Relaxed point defects in LaFeAsO (P4/nmm)

Each is one defect in a periodic cell, named by the atoms that it adds and removes. Nearby atoms may have rearranged, and its site needn't be the most stable one. Unless it was free, the lattice is the bulk crystal's, which may come from another functional.

One interstitial He atom (As16Fe16HeLa16O16), relaxed in r2SCAN with the lattice free:
65
Lattice="-0.043 -4.0627 -8.9286 8.2099 8.2101 0.0007 12.2302 4.191 17.8579" pbc="T T T"
As 3.042 -0.99 -7.556
As 7.142 3.121 -7.556
La 5.091 1.066 -5.706
La 9.196 5.172 -5.712
O 5.117 3.099 -4.476
O 7.166 5.145 -4.475
La 3.03 -0.981 -3.243
La 7.15 3.115 -3.242
As 5.063 1.095 -1.431
As 9.195 5.173 -1.382
Fe 5.007 -0.947 -0.091
Fe 7.105 1.152 -0.092
Fe 3.06 1.046 -0.013
Fe 5.112 3.097 -0.01
Fe 9.18 3.139 -0.005
Fe 7.165 5.148 -0.002
Fe 11.227 5.187 -0.004
Fe 9.219 7.203 -0.005
As 7.099 -0.94 1.081
As 7.146 3.114 1.372
As 11.204 3.163 1.38
As 11.252 7.223 1.37
La 9.194 5.172 3.224
La 13.248 5.205 3.243
La 5.083 1.077 3.254
La 9.164 1.119 3.251
He 15.313 7.268 3.5
O 9.218 7.204 4.446
O 3.057 1.051 4.451
O 7.123 1.105 4.494
O 5.108 3.1 4.457
O 9.178 3.141 4.459
O 7.165 5.149 4.452
O 11.229 5.189 4.453
O 13.264 7.243 4.488
La 7.143 3.124 5.702
La 11.208 3.163 5.693
La 11.243 7.225 5.694
La 15.309 7.263 5.781
As 9.183 1.083 7.505
As 9.213 5.189 7.511
As 13.282 9.262 7.516
As 13.258 5.212 7.554
Fe 9.237 3.127 8.839
Fe 15.349 9.238 8.843
Fe 11.188 1.13 8.92
Fe 13.237 3.18 8.927
Fe 11.223 5.2 8.925
Fe 15.29 5.236 8.93
Fe 13.272 7.248 8.928
Fe 17.345 7.288 8.922
As 11.201 3.165 10.3
As 15.309 7.272 10.3
La 13.259 5.214 12.149
La 17.373 9.311 12.18
O 13.236 3.184 13.378
O 11.23 5.197 13.384
O 15.287 5.237 13.377
O 13.277 7.246 13.384
O 15.331 9.283 13.419
O 17.402 11.349 13.42
La 11.213 3.16 14.625
La 15.31 7.264 14.624
As 13.259 5.215 16.472
As 17.366 9.318 16.477
